Relaxed point defects in Zn4Be16Se19 (I-4)

Each is one defect in a periodic cell, named by the atoms that it adds and removes. Nearby atoms may have rearranged, and its site needn't be the most stable one. Unless it was free, the lattice is the bulk crystal's, which may come from another functional.

One Zn vacancy (Be32Se38Zn7, net moment 1.9 μB), relaxed in r2SCAN+rVV10:
77
Lattice="0 0 10.3082 11.5365 0 0 11.5365 11.5365 10.3082" pbc="T T T"
Se 5.785 0.007 2.583
Se 9.271 1.19 2.564
Se 12.689 2.314 2.576
Be 7.522 0.59 3.832
Be 2.868 2.859 3.82
Be 10.973 1.72 3.866
Zn 6.223 4.417 4.158
Se 3.489 1.165 5.139
Se 13.832 4.6 5.103
Se 6.945 2.291 5.203
Se 10.404 3.462 5.171
Zn 15.942 5.326 6.174
Zn 7.151 6.208 6.159
Be 1.767 0.605 6.428
Be 5.212 1.71 6.46
Be 8.681 2.819 6.477
Be 12.132 4.017 6.476
Se 9.179 1.064 7.71
Se 12.733 2.281 7.748
Se 4.696 3.438 7.741
Se 8.079 4.537 7.736
Se 11.538 5.769 7.718
Se 14.995 7 7.746
Se 18.361 8.085 7.712
Se 5.736 0.005 7.754
Be 7.466 0.544 9.013
Be 2.905 2.899 9.002
Be 9.817 5.159 9.005
Be 13.251 6.387 9.006
Be 20.135 8.614 8.952
Be 6.376 4.001 9.058
Be 16.696 7.534 9.056
Zn 11.06 1.242 9.331
Zn 11.875 10.252 9.33
Se 19.559 10.331 10.238
Se 3.5 1.209 10.327
Se 6.948 2.291 10.344
Se 10.373 3.438 10.348
Se 13.829 4.634 10.265
Se 5.772 5.772 10.303
Se 9.25 6.911 10.263
Se 16.134 9.248 10.349
Se 12.697 8.101 10.354
Zn 21.747 11.096 11.193
Be 5.198 1.743 11.627
Be 12.121 4.018 11.571
Be 15.545 5.186 11.56
Be 7.54 6.363 11.558
Be 10.983 7.48 11.59
Be 14.422 8.669 11.645
Be 17.884 9.808 11.61
Be 8.65 2.918 11.658
Se 10.471 9.232 12.845
Se 4.568 3.499 12.88
Se 8.103 4.689 12.891
Se 11.55 5.747 12.874
Se 14.971 6.869 12.888
Se 18.527 8.064 12.862
Se 13.874 10.393 12.914
Be 8.712 8.686 14.097
Be 9.843 5.193 14.154
Be 13.247 6.336 14.162
Be 12.146 9.822 14.17
Be 15.582 10.958 14.164
Zn 16.854 7.158 14.444
Se 9.252 6.939 15.377
Se 19.585 10.377 15.415
Se 12.696 8.077 15.481
Se 16.119 9.252 15.542
Se 11.539 11.534 15.47
Be 10.938 7.499 16.747
Be 21.294 10.924 16.709
Be 14.374 8.725 16.822
Be 17.858 9.838 16.766
Se 10.294 9.21 17.99
Se 13.818 10.474 18.087
Be 15.547 10.989 19.375
